Relaxed point defects in TiZr2GeO8 (I-42m)

Each is one defect in a periodic cell, named by the atoms that it adds and removes. Nearby atoms may have rearranged, and its site needn't be the most stable one. Unless it was free, the lattice is the bulk crystal's, which may come from another functional.

O in place of one Ge atom (Ge7O65Ti8Zr16, charge -2), loosely relaxed in r2SCAN:
96
Lattice="-9.9488 0 0 0 -9.9488 0 -4.9744 -4.9744 10.094" pbc="T T T"
Ti -4.993 -9.915 0.007
Ge -2.483 -7.467 0.029
Ge -2.501 -2.495 0.047
Ti -9.938 -0.032 0.028
O -1.412 -8.575 0.932
O -6.386 -8.501 0.937
O -8.526 -6.423 0.95
O -3.529 -6.348 0.947
O -6.363 -3.534 0.868
O -8.541 -1.441 0.939
O -3.553 -1.372 0.948
O -1.411 -3.573 0.961
O -9.014 -9.027 1.507
O -4.029 -8.957 1.503
O -5.888 -5.875 1.496
O -0.931 -5.916 1.523
O -8.987 -4.036 1.503
O -4.006 -3.99 1.526
O -5.932 -0.902 1.515
O -0.924 -0.944 1.637
Zr -2.502 -9.914 2.535
Zr -4.959 -7.407 2.504
Zr -7.409 -4.931 2.51
Zr -2.453 -4.925 2.547
Zr -9.878 -2.519 2.522
Zr -5.001 -2.458 2.518
Zr -7.484 -9.908 2.584
Zr -9.899 -7.468 2.556
O -11.546 -8.282 3.431
O -3.487 -11.478 3.498
O -8.447 -11.436 3.536
O -6.398 -8.413 3.499
O -3.451 -6.465 3.501
O -8.458 -6.334 3.525
O -6.488 -3.438 3.468
O -11.496 -3.303 3.523
O -8.706 -8.659 4.006
O -6.073 -10.998 4.102
O -3.884 -8.866 4.106
O -11.043 -5.975 4.096
O -6.042 -6.031 4.069
O -3.888 -3.892 4.122
O -8.907 -3.823 4.101
O -11.357 -10.824 4.295
Ti -7.581 -7.561 4.922
O -10.517 -9.947 5.042
Ge -4.974 -9.948 5.042
Ti -2.533 -7.466 5.004
Ge -9.899 -4.971 5.048
Ge -4.988 -4.972 5.046
Ti -2.536 -12.427 5.088
Ti -7.588 -12.332 5.168
O -11.329 -9.054 5.803
O -3.886 -11.029 5.982
O -6.068 -8.9 5.989
O -8.907 -6.13 5.983
O -3.889 -6.052 5.971
O -11.049 -3.97 5.994
O -6.046 -3.917 6.022
O -8.712 -11.239 6.088
O -6.403 -11.485 6.591
O -8.442 -8.462 6.555
O -3.483 -8.418 6.588
O -11.497 -6.64 6.569
O -6.489 -6.513 6.622
O -8.469 -3.624 6.556
O -3.453 -3.48 6.591
O -11.545 -11.611 6.657
Zr -9.899 -12.427 7.537
Zr -7.485 -9.987 7.509
Zr -12.405 -5.02 7.546
Zr -4.961 -12.49 7.588
Zr -12.451 -9.981 7.554
Zr -5.001 -7.49 7.572
Zr -9.877 -7.435 7.563
Zr -7.409 -5.018 7.58
O -10.874 -9.006 8.453
O -10.879 -13.981 8.567
O -5.885 -14.026 8.592
O -13.975 -10.94 8.583
O -9.013 -10.871 8.588
O -5.932 -9.047 8.575
O -13.952 -5.962 8.567
O -8.988 -5.915 8.58
O -13.478 -13.55 9.146
O -8.522 -13.474 9.134
O -13.5 -8.578 9.139
O -11.359 -6.376 9.13
O -6.383 -11.401 9.153
O -11.359 -11.325 9.157
O -8.543 -8.51 9.153
O -6.362 -6.415 9.223
Ge -12.45 -7.455 10.042
Ge -12.43 -12.432 10.061
Ti -4.99 -9.987 10.081
Ti -9.941 -9.914 10.065

O in place of one Ge atom (Ge7O65Ti8Zr16, charge -4), loosely relaxed in r2SCAN:
96
Lattice="-9.9488 0 0 0 -9.9488 0 -4.9744 -4.9744 10.094" pbc="T T T"
Ti -4.982 -9.922 0.002
Ge -2.461 -7.489 0
Ge -7.46 -2.476 0.001
Ge -2.502 -2.5 0.04
Ti -9.967 -0.036 0.05
O -1.413 -8.597 0.935
O -6.414 -8.534 0.94
O -8.525 -6.429 0.945
O -3.52 -6.404 0.939
O -1.383 -3.571 0.922
O -6.357 -3.536 0.92
O -3.571 -1.389 0.938
O -8.55 -1.442 0.958
O -9.031 -9.047 1.538
O -4.048 -8.971 1.49
O -5.88 -5.894 1.517
O -0.914 -5.946 1.515
O -8.962 -4.069 1.493
O -3.999 -4.011 1.523
O -5.927 -0.923 1.538
O -0.943 -0.991 1.591
Zr -2.458 -9.893 2.546
Zr -4.945 -7.441 2.537
Zr -2.49 -5.051 2.516
Zr -7.392 -4.928 2.546
Zr -9.922 -2.556 2.533
Zr -4.962 -2.461 2.549
Zr -7.478 -9.921 2.583
Zr -9.906 -7.49 2.596
O -1.7 -8.174 3.395
O -8.351 -11.5 3.48
O -3.328 -11.545 3.465
O -6.451 -8.389 3.49
O -8.449 -6.373 3.499
O -11.411 -3.673 3.483
O -6.439 -3.447 3.485
O -3.585 -6.375 3.552
O -6.009 -10.988 4.098
O -3.903 -8.885 4.073
O -8.767 -8.688 4.07
O -6.098 -6.017 4.114
O -8.85 -3.857 4.111
O -11.158 -10.261 4.221
O -11.003 -6.096 4.155
O -3.896 -3.849 4.155
O -10.831 -11.647 4.287
Ti -7.625 -7.55 4.934
Ti -2.492 -12.428 5.038
Ge -4.975 -4.982 5.044
Ge -9.958 -4.935 5.026
Ge -4.966 -9.908 5.076
Ti -7.597 -12.282 5.163
Ti -12.321 -7.52 5.172
O -8.72 -11.13 6.029
O -3.884 -11.038 5.954
O -6.133 -8.888 5.964
O -8.907 -6.055 5.972
O -11.006 -3.862 6.005
O -6.016 -3.909 6.041
O -11.194 -8.624 6.059
O -3.925 -6.022 6.06
O -3.613 -8.47 6.547
O -11.53 -11.479 6.644
O -6.412 -11.455 6.596
O -8.434 -8.386 6.596
O -6.52 -6.506 6.638
O -11.49 -6.365 6.626
O -8.429 -3.513 6.58
O -3.418 -3.422 6.626
Zr -9.929 -12.38 7.505
Zr -12.41 -9.892 7.509
Zr -7.499 -9.941 7.5
Zr -9.974 -7.444 7.518
Zr -4.96 -12.457 7.58
Zr -5.024 -7.43 7.583
Zr -7.448 -4.995 7.567
Zr -12.458 -4.926 7.616
O -5.911 -9.037 8.547
O -5.909 -13.999 8.595
O -10.886 -13.929 8.58
O -13.946 -10.887 8.558
O -8.997 -10.872 8.579
O -10.871 -8.995 8.564
O -13.987 -5.921 8.619
O -9.024 -5.898 8.561
O -8.521 -13.488 9.132
O -13.477 -8.521 9.126
O -13.512 -13.504 9.173
O -6.36 -11.397 9.157
O -11.335 -11.327 9.168
O -8.533 -8.524 9.152
O -11.372 -6.364 9.167
O -6.397 -6.396 9.204
Ge -12.414 -12.421 10.071
Ti -14.911 -9.982 10.082
Ti -9.94 -9.926 10.083

O in place of one Ge atom (Ge7O65Ti8Zr16, charge +1, atomic moments summing to 0.9 μB), loosely relaxed in r2SCAN:
96
Lattice="-9.9488 0 0 0 -9.9488 0 -4.9744 -4.9744 10.094" pbc="T T T"
Ti -9.93 -9.95 0.017
Ge -7.461 -7.461 0.039
Ge -2.49 -7.444 0
O -1.403 -8.535 0.923
O -3.599 -6.402 0.934
O -6.38 -3.599 0.876
O -8.513 -1.423 0.942
O -3.544 -1.415 0.944
O -6.395 -8.534 0.99
O -8.551 -6.396 0.976
O -1.422 -3.56 0.952
O -4.05 -9.004 1.512
O -0.983 -5.912 1.499
O -9.012 -4.028 1.514
O -4.039 -4.038 1.492
O -5.917 -0.971 1.494
O -0.926 -0.937 1.54
O -9.01 -9.015 1.643
O -5.942 -5.931 1.555
Zr -7.434 -10.032 2.506
Zr -2.504 -9.957 2.503
Zr -5.05 -7.508 2.539
Zr -10.019 -7.428 2.499
Zr -7.511 -5.017 2.536
Zr -2.512 -4.951 2.505
Zr -9.943 -2.487 2.539
Zr -4.98 -2.523 2.501
O -3.485 -11.489 3.511
O -11.625 -8.324 3.45
O -3.513 -6.47 3.505
O -6.531 -3.454 3.474
O -11.504 -3.426 3.523
O -8.427 -11.492 3.55
O -6.679 -8.443 3.592
O -8.452 -6.586 3.571
O -11.222 -11.102 4.055
O -6.054 -11.045 4.101
O -3.986 -8.849 4.08
O -6.069 -6.062 4.134
O -11.057 -6.023 4.088
O -8.873 -3.934 4.098
O -3.909 -3.892 4.089
O -9.288 -8.937 4.254
Ti -2.55 -7.385 4.967
Ge -4.961 -4.973 5.039
Ti -7.431 -2.5 5.039
Ti -2.495 -12.425 5.055
Ge -4.982 -9.972 5.053
O -10.047 -9.653 5.057
Ti -7.375 -7.36 5.148
Ge -9.944 -4.998 5.053
O -10.897 -8.867 5.801
O -8.675 -11.167 6.032
O -3.875 -11.024 5.988
O -5.973 -8.848 6.032
O -3.875 -6.053 5.974
O -8.823 -6.013 6.018
O -11 -3.926 6.014
O -6.032 -3.896 5.977
O -8.351 -8.381 6.528
O -3.308 -8.415 6.536
O -11.442 -6.551 6.543
O -11.46 -11.492 6.555
O -6.443 -11.474 6.577
O -6.444 -6.484 6.608
O -8.368 -3.424 6.588
O -3.41 -3.447 6.595
Zr -9.942 -12.438 7.559
Zr -4.95 -12.448 7.587
Zr -12.44 -10.006 7.57
Zr -7.442 -9.937 7.566
Zr -4.889 -7.492 7.578
Zr -9.878 -7.427 7.582
Zr -12.387 -4.998 7.57
Zr -7.426 -4.944 7.6
O -9.003 -10.883 8.546
O -10.863 -9.017 8.451
O -10.879 -13.97 8.597
O -5.879 -13.983 8.572
O -13.961 -10.906 8.592
O -5.897 -8.998 8.582
O -13.94 -5.922 8.56
O -8.966 -5.911 8.588
O -8.509 -13.514 9.141
O -6.39 -11.353 9.141
O -13.495 -8.532 9.121
O -8.508 -8.518 9.117
O -11.333 -6.399 9.123
O -13.498 -13.53 9.21
O -11.361 -11.364 9.171
O -6.344 -6.381 9.163
Ti -9.926 -14.914 10.09
Ti -9.967 -9.969 10.08
Ti -4.989 -9.933 10.092
Ge -12.418 -7.463 10.065
Ge -7.44 -7.451 10.082

O in place of one Ge atom (Ge7O65Ti8Zr16, charge -1, atomic moments summing to 0.9 μB), loosely relaxed in r2SCAN:
96
Lattice="-9.9488 0 0 0 -9.9488 0 -4.9744 -4.9744 10.094" pbc="T T T"
Ti -4.999 -9.911 0.001
Ge -2.495 -7.459 0.028
Ge -2.505 -2.489 0.047
Ti -9.942 -0.036 0.023
O -1.424 -8.562 0.941
O -6.385 -8.497 0.94
O -8.54 -6.424 0.948
O -6.362 -3.533 0.866
O -8.55 -1.441 0.93
O -3.538 -6.341 0.95
O -1.422 -3.566 0.972
O -3.555 -1.369 0.958
O -9.017 -9.027 1.504
O -4.034 -8.951 1.505
O -5.903 -5.873 1.491
O -0.941 -5.908 1.523
O -8.991 -4.029 1.501
O -4.018 -3.986 1.54
O -5.934 -0.905 1.51
O -0.938 -0.938 1.647
Zr -2.521 -9.886 2.513
Zr -9.9 -7.466 2.546
Zr -4.983 -7.397 2.495
Zr -7.414 -4.92 2.512
Zr -2.451 -4.905 2.535
Zr -9.875 -2.51 2.523
Zr -4.989 -2.439 2.527
Zr -7.485 -9.908 2.574
O -3.435 -11.459 3.525
O -8.44 -11.43 3.542
O -6.428 -8.397 3.501
O -11.542 -8.29 3.463
O -3.461 -6.449 3.502
O -8.453 -6.34 3.519
O -6.5 -3.411 3.474
O -11.494 -3.283 3.549
O -8.737 -8.653 4.003
O -6.047 -10.99 4.094
O -3.888 -8.851 4.101
O -11.057 -5.964 4.085
O -6.046 -6.022 4.066
O -3.894 -3.882 4.133
O -8.91 -3.83 4.107
O -11.172 -10.788 4.292
Ti -7.585 -7.542 4.928
O -10.399 -9.948 5.045
Ge -4.957 -9.947 5.044
Ti -2.57 -7.414 4.972
Ge -9.914 -4.973 5.047
Ge -4.995 -4.973 5.046
Ti -2.571 -2.531 5.118
Ti -7.585 -12.354 5.164
O -11.163 -9.103 5.799
O -3.889 -11.046 5.987
O -6.047 -8.907 5.997
O -8.91 -6.122 5.981
O -3.893 -6.064 5.957
O -11.059 -3.982 6.005
O -6.048 -3.924 6.024
O -8.737 -11.245 6.088
O -8.44 -8.469 6.548
O -11.494 -6.663 6.54
O -11.542 -11.605 6.627
O -6.43 -11.5 6.591
O -3.434 -8.438 6.563
O -6.501 -6.537 6.615
O -8.458 -3.612 6.568
O -3.464 -3.498 6.588
Zr -9.9 -12.431 7.544
Zr -7.486 -9.989 7.518
Zr -4.984 -12.499 7.596
Zr -12.471 -10.011 7.576
Zr -4.989 -7.509 7.562
Zr -9.876 -7.44 7.566
Zr -12.4 -5.042 7.555
Zr -7.413 -5.026 7.578
O -10.888 -9.011 8.442
O -10.887 -13.991 8.567
O -5.899 -14.027 8.598
O -13.983 -10.946 8.583
O -9.017 -10.87 8.587
O -5.934 -9.045 8.579
O -13.963 -5.964 8.551
O -8.989 -5.92 8.587
O -13.484 -13.556 9.141
O -8.536 -13.474 9.14
O -11.374 -11.336 9.149
O -13.504 -8.58 9.13
O -11.368 -6.384 9.118
O -6.385 -11.401 9.152
O -8.552 -8.507 9.16
O -6.36 -6.418 9.221
Ge -12.454 -7.461 10.041
Ge -12.442 -12.438 10.065
Ti -5.001 -9.988 10.089
Ti -9.945 -9.912 10.07

O in place of one Ge atom (Ge7O65Ti8Zr16, charge -3, atomic moments summing to 0.9 μB), loosely relaxed in r2SCAN:
96
Lattice="-9.9488 0 0 0 -9.9488 0 -4.9744 -4.9744 10.094" pbc="T T T"
Ge -7.466 -2.474 0
Ge -2.505 -2.503 0.054
Ti -0.028 -0.029 0.056
O -1.425 -8.601 0.919
O -6.402 -8.531 0.927
O -8.512 -6.42 0.949
O -3.513 -6.385 0.94
O -1.367 -3.576 0.914
O -6.345 -3.529 0.908
O -8.561 -1.441 0.959
O -3.564 -1.383 0.956
O -9.028 -9.041 1.531
O -4.044 -8.963 1.49
O -5.874 -5.883 1.513
O -0.907 -5.938 1.511
O -8.952 -4.051 1.491
O -3.99 -3.998 1.538
O -5.922 -0.922 1.533
O -0.953 -0.975 1.655
Zr -2.52 -9.857 2.515
Zr -4.941 -7.41 2.533
Zr -2.465 -5.037 2.513
Zr -7.386 -4.929 2.536
Zr -9.881 -2.56 2.518
Zr -7.471 -9.915 2.58
Zr -9.884 -7.472 2.575
Zr -4.949 -2.445 2.557
O -11.592 -8.215 3.392
O -8.356 -11.486 3.495
O -3.305 -11.498 3.513
O -6.426 -8.39 3.482
O -8.432 -6.37 3.507
O -3.522 -6.413 3.542
O -11.492 -3.516 3.451
O -6.453 -3.43 3.479
O -5.998 -10.988 4.093
O -3.872 -8.889 4.081
O -8.74 -8.691 4.058
O -11.013 -6.039 4.124
O -6.069 -6.016 4.1
O -8.886 -3.849 4.098
O -10.964 -10.3 4.217
O -3.916 -3.857 4.166
O -10.788 -11.594 4.431
Ti -7.606 -7.569 4.927
Ge -9.939 -4.946 5.043
Ge -4.958 -9.912 5.073
Ti -12.346 -7.536 5.146
Ge -4.999 -4.978 5.076
Ti -2.557 -2.576 5.066
Ti -7.599 -12.3 5.181
O -8.729 -11.152 6.047
O -3.897 -11.042 5.97
O -6.13 -8.89 5.954
O -11.22 -8.709 5.981
O -8.92 -6.081 5.977
O -11.057 -3.888 5.966
O -6.057 -3.903 6.036
O -3.93 -6.025 6.053
O -3.613 -8.46 6.55
O -6.427 -11.466 6.602
O -8.442 -8.409 6.584
O -6.529 -6.502 6.643
O -11.509 -6.432 6.626
O -8.474 -3.549 6.566
O -3.457 -3.452 6.616
O -11.562 -11.521 6.659
Zr -9.928 -12.376 7.522
Zr -12.42 -9.894 7.504
Zr -7.492 -9.947 7.506
Zr -9.96 -7.45 7.516
Zr -4.969 -12.441 7.598
Zr -5.024 -7.432 7.587
Zr -12.462 -4.955 7.615
Zr -7.456 -4.989 7.582
O -10.873 -8.99 8.535
O -5.915 -9.033 8.545
O -5.908 -13.998 8.59
O -10.887 -13.943 8.556
O -13.951 -10.886 8.566
O -8.998 -10.866 8.58
O -13.995 -5.919 8.619
O -9.029 -5.914 8.569
O -8.528 -13.481 9.127
O -13.479 -8.521 9.125
O -13.503 -13.5 9.16
O -6.36 -11.39 9.157
O -11.327 -11.32 9.167
O -8.536 -8.521 9.159
O -6.398 -6.385 9.231
O -11.386 -6.346 9.171
Ti -9.984 -14.904 10.08
Ge -7.443 -12.454 10.089
Ge -12.412 -12.416 10.064
Ti -4.965 -9.974 10.07
Ti -9.935 -9.909 10.08

Zr in place of one O atom (Ge8O63Ti8Zr17, charge +2), loosely relaxed in r2SCAN:
96
Lattice="-9.9488 0 0 0 -9.9488 0 -4.9744 -4.9744 10.094" pbc="T T T"
Ti -4.899 -9.92 0.008
Ge -7.472 -2.558 0.036
Ge -2.486 -2.461 0.006
Ti -5 -5.06 0.079
O -6.351 -8.558 0.943
O -1.428 -8.503 0.896
O -8.503 -6.392 0.929
O -3.632 -6.432 0.938
O -6.459 -3.627 1.048
O -1.416 -3.475 0.991
O -8.504 -1.475 0.998
O -3.522 -1.389 0.975
O -1.075 -5.884 1.297
O -5.875 -0.999 1.446
O -3.997 -9.013 1.548
O -4.044 -4.053 1.524
O -0.906 -0.879 1.537
O -8.974 -9.029 1.551
O -5.959 -5.971 1.56
O -9.062 -4.108 1.555
Zr -9.997 -7.375 2.159
Zr -7.342 -9.987 2.399
Zr -4.95 -7.489 2.535
Zr -7.478 -4.981 2.535
Zr -2.487 -4.949 2.534
Zr -9.975 -2.487 2.469
Zr -4.945 -2.504 2.542
Zr -2.44 -9.942 2.575
O -3.412 -11.5 3.509
O -6.508 -8.486 3.537
O -11.388 -8.311 3.537
O -8.474 -6.885 3.539
O -3.421 -6.507 3.528
O -6.518 -3.416 3.528
O -8.494 -11.296 3.568
O -11.458 -3.465 3.553
O -10.812 -5.88 3.934
O -6.032 -11.038 4.044
O -8.8 -3.76 4.039
O -11.055 -11.089 4.121
O -3.911 -8.923 4.114
O -6.057 -6.006 4.112
O -3.899 -3.899 4.093
Ge -9.611 -10.155 4.708
Zr -9.957 -7.566 5.046
Ge -9.928 -4.708 4.992
Ti -7.374 -12.442 5.085
Ti -2.491 -12.406 5.054
Ge -5.007 -9.99 5.069
Ti -2.709 -7.555 5.12
Ti -7.203 -7.412 5.078
Ge -4.948 -4.949 5.078
O -8.857 -5.87 5.881
O -8.834 -11.096 6.037
O -3.896 -11.064 5.971
O -6.069 -8.877 6
O -3.926 -6.083 6.018
O -6.059 -3.872 5.983
O -11.056 -3.85 6.016
O -11.091 -8.977 6.139
O -6.448 -11.427 6.503
O -8.495 -8.288 6.55
O -11.379 -6.549 6.494
O -11.544 -11.555 6.61
O -3.544 -8.474 6.629
O -6.48 -6.461 6.621
O -3.472 -3.514 6.568
O -8.41 -3.434 6.568
Zr -12.398 -9.976 7.538
Zr -7.52 -9.951 7.535
Zr -12.399 -5.013 7.549
Zr -9.963 -12.428 7.584
Zr -4.961 -12.444 7.563
Zr -4.991 -7.443 7.639
Zr -7.487 -4.952 7.574
Zr -10.017 -7.55 7.863
O -10.88 -14.031 8.567
O -5.913 -13.994 8.55
O -14.002 -10.888 8.562
O -9.041 -10.862 8.573
O -5.99 -8.989 8.581
O -13.952 -5.917 8.596
O -8.991 -5.938 8.613
O -10.983 -9.047 8.768
O -6.462 -11.383 9.01
O -8.548 -13.51 9.144
O -11.415 -6.46 9.135
O -13.514 -13.515 9.159
O -11.342 -11.419 9.153
O -13.582 -8.528 9.185
O -8.529 -8.531 9.167
O -6.364 -6.375 9.173
Ti -4.988 -9.901 9.991
Ge -12.414 -12.472 10.092
Ge -7.486 -12.395 10.052
Ti -4.975 -4.985 10.053

Zr in place of one O atom (Ge8O63Ti8Zr17, charge +4), loosely relaxed in r2SCAN:
96
Lattice="-9.9488 0 0 0 -9.9488 0 -4.9744 -4.9744 10.094" pbc="T T T"
Ti -4.842 -9.797 0.008
Ge -7.452 -7.433 0.007
Ti -4.828 -5.18 0.04
Ge -2.462 -2.398 0.023
O -8.538 -1.395 0.801
O -6.303 -8.499 0.889
O -3.564 -6.447 0.854
O -1.424 -8.487 1.029
O -1.44 -3.488 0.967
O -3.456 -1.397 1.085
O -8.338 -6.493 1.248
O -1.047 -5.926 1.204
O -5.818 -0.959 1.264
O -3.955 -8.986 1.547
O -5.898 -5.832 1.495
O -9.11 -4.132 1.47
O -4.085 -4.027 1.509
O -6.744 -3.211 1.486
O -0.917 -0.882 1.533
O -8.988 -9.054 1.598
Zr -9.992 -7.375 2.207
Zr -7.316 -10.016 2.29
Zr -5.026 -7.476 2.437
Zr -9.945 -2.474 2.405
Zr -2.459 -4.911 2.461
Zr -7.456 -4.849 2.461
Zr -4.915 -2.438 2.506
Zr -2.417 -9.935 2.617
O -8.525 -11.243 3.441
O -6.485 -8.542 3.449
O -3.494 -6.453 3.405
O -11.307 -3.561 3.543
O -3.456 -11.43 3.621
O -11.442 -8.33 3.745
O -10.653 -5.947 3.74
O -8.588 -7.393 3.836
O -6.209 -3.631 3.77
O -6.04 -11.07 3.936
O -8.676 -3.81 4.022
O -11.059 -11.168 4.087
O -3.994 -8.872 4.086
O -6.188 -6.109 4.051
O -3.726 -3.927 4.119
Ge -9.587 -10.249 4.679
Ge -5.12 -4.818 4.852
Ge -9.985 -4.699 4.859
Ge -4.986 -10.085 5.006
Ti -7.14 -7.546 5.045
Ti -3.088 -7.374 5.046
Ti -12.414 -12.376 5.086
Zr -10.102 -7.636 5.212
Ti -7.318 -2.614 5.226
O -6.067 -8.945 5.917
O -4.223 -6.09 5.852
O -8.725 -11.206 5.967
O -9.127 -5.869 5.97
O -11.014 -3.779 5.971
O -3.858 -10.987 6.069
O -11.685 -6.488 6.079
O -6.022 -3.941 6.147
O -6.33 -11.452 6.448
O -8.456 -8.303 6.468
O -11.493 -11.43 6.578
O -3.543 -8.436 6.578
O -6.61 -6.53 6.609
O -8.364 -3.48 6.597
O -3.404 -3.438 6.625
O -10.915 -8.825 6.721
Zr -7.468 -9.996 7.442
Zr -9.984 -12.445 7.543
Zr -12.357 -5.024 7.459
Zr -4.919 -12.491 7.646
Zr -12.431 -9.934 7.607
Zr -5.006 -7.385 7.601
Zr -7.475 -4.996 7.616
Zr -9.932 -7.678 8.125
O -9.091 -10.786 8.437
O -14.005 -5.797 8.428
O -10.869 -14.067 8.521
O -5.993 -8.975 8.497
O -5.997 -13.916 8.689
O -8.943 -5.972 8.731
O -13.947 -10.951 8.766
O -6.506 -11.345 8.931
O -11.521 -6.541 8.876
O -8.559 -13.453 9.144
O -11.312 -11.443 9.116
O -13.634 -8.488 9.125
O -13.536 -13.495 9.239
O -8.435 -8.577 9.193
O -6.315 -6.38 9.166
O -11.078 -8.958 9.267
Ti -5.084 -9.837 9.935
Ge -7.378 -12.438 10.028
Ge -12.431 -7.553 10.053
Ti -14.851 -4.987 10.081

Zr in place of one O atom (Ge8O63Ti8Zr17, charge +6), loosely relaxed in r2SCAN:
96
Lattice="-9.9488 0 0 0 -9.9488 0 -4.9744 -4.9744 10.094" pbc="T T T"
Ti -4.873 -5.106 0.035
Ge -2.468 -2.43 0.028
Ti -4.828 -9.905 0.089
Ge -7.513 -7.512 0.072
O -3.622 -6.444 0.831
O -8.621 -1.387 0.838
O -6.334 -8.479 0.999
O -1.451 -8.495 0.966
O -1.449 -3.458 1.046
O -3.563 -1.383 0.963
O -8.396 -6.422 1.201
O -1.094 -5.93 1.153
O -6.567 -3.39 1.177
O -5.956 -0.97 1.3
O -5.9 -5.85 1.466
O -9.103 -4.043 1.537
O -4.029 -4.04 1.533
O -0.993 -0.882 1.519
O -9.011 -9.072 1.586
O -3.98 -9.014 1.608
Zr -10.012 -7.406 2.149
Zr -7.339 -9.918 2.418
Zr -4.99 -7.424 2.443
Zr -7.422 -4.802 2.411
Zr -4.916 -2.397 2.445
Zr -2.422 -4.901 2.476
Zr -9.894 -2.341 2.456
Zr -2.406 -9.888 2.654
O -8.235 -11.481 3.38
O -3.384 -6.518 3.422
O -3.316 -11.57 3.506
O -6.311 -8.562 3.57
O -6.151 -3.612 3.643
O -11.262 -8.34 3.684
O -10.541 -5.888 3.689
O -11.236 -3.532 3.655
O -8.537 -7.622 3.782
O -5.906 -11.064 3.955
O -6.183 -6.094 4.017
O -10.944 -11.047 4.065
O -8.584 -3.799 4.052
O -3.851 -8.961 4.219
O -3.685 -3.997 4.177
Ge -9.998 -4.552 4.818
Ge -5.155 -4.822 4.863
Ti -7.354 -12.349 4.982
Ti -7.075 -7.546 5.052
Zr -10.007 -7.42 5.124
Ti -3.059 -7.424 5.125
Ti -2.586 -2.594 5.079
Ge -4.981 -10.096 5.151
Ge -10.227 -10.451 5.532
O -8.509 -10.711 5.712
O -4.193 -6.099 5.856
O -9.047 -5.714 5.884
O -3.7 -11.016 6.031
O -5.987 -8.839 6.025
O -6.083 -3.866 6.055
O -11.043 -3.832 6.079
O -11.598 -6.527 6.158
O -10.901 -8.959 6.264
O -6.222 -11.307 6.365
O -8.508 -8.189 6.437
O -8.392 -13.111 6.59
O -11.288 -11.418 6.599
O -6.601 -6.463 6.581
O -3.418 -3.445 6.64
O -3.491 -8.404 6.715
Zr -7.46 -10.037 7.507
Zr -12.406 -5.089 7.48
Zr -7.561 -4.901 7.477
Zr -5.017 -12.521 7.633
Zr -5.09 -7.399 7.636
Zr -12.549 -9.989 7.741
Zr -10.045 -12.633 7.783
Zr -9.92 -7.648 8.023
O -9.12 -10.853 8.403
O -14.011 -5.848 8.469
O -6.035 -13.996 8.601
O -6.029 -8.979 8.614
O -9.004 -5.961 8.63
O -10.993 -14.172 8.686
O -14.076 -10.921 8.707
O -6.604 -11.478 8.821
O -11.537 -6.637 8.847
O -10.998 -9.119 8.898
O -11.457 -11.525 9.101
O -8.608 -13.534 9.178
O -13.595 -8.552 9.189
O -8.497 -8.56 9.187
O -6.354 -6.398 9.158
O -13.657 -13.478 9.261
Ge -7.453 -12.442 10.021
Ti -5.04 -9.777 10.047
Ti -4.986 -4.993 10.048
Ge -12.505 -7.462 10.078

Zr in place of one O atom (Ge8O63Ti8Zr17, charge +3, atomic moments summing to 0.9 μB), loosely relaxed in r2SCAN:
96
Lattice="-9.9488 0 0 0 -9.9488 0 -4.9744 -4.9744 10.094" pbc="T T T"
Ti -4.886 -9.901 0.02
Ge -7.436 -7.503 0.007
Ge -7.488 -2.555 0.041
Ge -2.485 -2.455 0.004
Ti -4.993 -5.077 0.086
O -1.418 -8.491 0.895
O -3.619 -6.434 0.939
O -6.336 -8.554 0.95
O -8.47 -6.406 0.986
O -1.416 -3.471 0.989
O -8.505 -1.472 1.008
O -3.518 -1.385 0.978
O -6.467 -3.622 1.05
O -1.066 -5.882 1.276
O -5.876 -0.999 1.428
O -8.968 -9.036 1.538
O -9.062 -4.104 1.546
O -4.032 -4.042 1.498
O -0.904 -0.876 1.536
O -3.98 -9.014 1.551
O -5.939 -5.958 1.571
Zr -9.992 -7.381 2.127
Zr -7.333 -9.986 2.393
Zr -4.932 -7.489 2.522
Zr -7.456 -4.923 2.504
Zr -2.486 -4.948 2.526
Zr -9.979 -2.484 2.469
Zr -4.925 -2.49 2.535
Zr -2.425 -9.947 2.582
O -3.401 -11.501 3.517
O -6.468 -8.486 3.541
O -11.356 -8.312 3.533
O -3.431 -6.497 3.534
O -6.491 -3.41 3.533
O -8.49 -11.291 3.573
O -8.509 -7.06 3.629
O -11.444 -3.486 3.559
O -10.776 -5.898 3.899
O -6.024 -11.034 4.026
O -8.779 -3.77 4.031
O -11.049 -11.103 4.124
O -3.909 -8.929 4.122
O -6.083 -6.014 4.124
O -3.896 -3.906 4.078
Ge -9.6 -10.167 4.702
Ge -9.931 -4.707 4.973
Ti -12.427 -12.402 5.062
Ti -7.368 -12.443 5.089
Ge -5.008 -10.004 5.073
Zr -10.029 -7.583 5.066
Ti -2.809 -7.553 5.146
Ti -7.14 -7.423 5.07
Ge -4.955 -4.933 5.068
O -8.886 -5.882 5.875
O -8.827 -11.095 6.045
O -3.888 -11.059 5.984
O -6.083 -8.866 5.983
O -3.963 -6.082 6.024
O -6.065 -3.872 5.985
O -11.043 -3.836 6.011
O -11.141 -8.929 6.175
O -6.427 -11.407 6.481
O -8.519 -8.277 6.473
O -11.386 -6.521 6.48
O -11.538 -11.539 6.614
O -6.493 -6.472 6.612
O -3.472 -3.513 6.561
O -8.402 -3.428 6.57
O -3.591 -8.489 6.65
Zr -7.533 -9.96 7.526
Zr -12.395 -5.001 7.545
Zr -9.967 -12.429 7.585
Zr -4.962 -12.446 7.565
Zr -12.415 -9.979 7.558
Zr -7.499 -4.949 7.57
Zr -4.998 -7.425 7.663
Zr -10.033 -7.543 7.911
O -5.92 -13.994 8.548
O -10.884 -14.032 8.573
O -14.003 -10.9 8.594
O -9.039 -10.862 8.58
O -5.996 -8.989 8.572
O -13.945 -5.91 8.605
O -8.999 -5.931 8.62
O -10.969 -9.064 8.778
O -6.475 -11.381 8.987
O -8.55 -13.511 9.147
O -8.518 -8.507 9.127
O -11.429 -6.483 9.118
O -13.518 -13.506 9.162
O -11.344 -11.424 9.16
O -13.585 -8.53 9.186
O -6.365 -6.372 9.168
Ge -7.481 -12.394 10.041
Ti -5.005 -9.888 9.978
Ti -4.969 -4.981 10.049
